Relaxed structures: GaS on MoTe2

In the stack, the two sheets are strained by up to about 3% to share a cell.

The stack (Ga14Mo7S14Te14), relaxed in r2SCAN+rVV10:
49
Lattice="9.4146 0 0 -4.7073 8.1532 0 0 0 25.9218" pbc="T T F"
Te 4.035 0.777 7.005
Te 0.673 1.941 7.005
Te 6.724 3.106 7.005
Te 3.363 4.271 7.005
Te 0 5.436 7.004
Te -3.362 6.6 7.005
Te 2.69 7.765 7.005
Mo 0 -0.001 8.796
Mo 6.051 1.164 8.795
Mo 2.691 2.33 8.794
Mo -0.673 3.492 8.794
Mo 5.381 4.659 8.795
Mo 2.018 5.825 8.794
Mo -1.347 6.99 8.795
Te 4.034 0.778 10.589
Te 0.678 1.941 10.584
Te 6.725 3.102 10.587
Te 3.364 4.274 10.584
Te -0.002 5.434 10.578
Te -3.363 6.598 10.589
Te 2.687 7.768 10.587
S 5.692 0.947 14.317
S -0.367 2.113 14.323
S 2.998 3.273 14.323
S 6.363 4.444 14.32
S 0.312 5.606 14.331
S 3.674 6.769 14.32
S -2.38 7.934 14.318
Ga 0.309 0.17 15.406
Ga 3.672 1.331 15.406
Ga 7.032 2.5 15.407
Ga 0.983 3.663 15.411
Ga 4.346 4.829 15.407
Ga -1.707 5.995 15.407
Ga 1.657 7.16 15.406
Ga 0.309 0.17 17.843
Ga 3.672 1.333 17.842
Ga 7.033 2.5 17.842
Ga 0.982 3.664 17.845
Ga 4.345 4.83 17.842
Ga -1.707 5.994 17.842
Ga 1.656 7.159 17.842
S 5.69 0.946 18.926
S -0.364 2.111 18.926
S 3 3.276 18.924
S 6.362 4.442 18.926
S 0.31 5.606 18.926
S 3.673 6.771 18.927
S -2.381 7.934 18.926
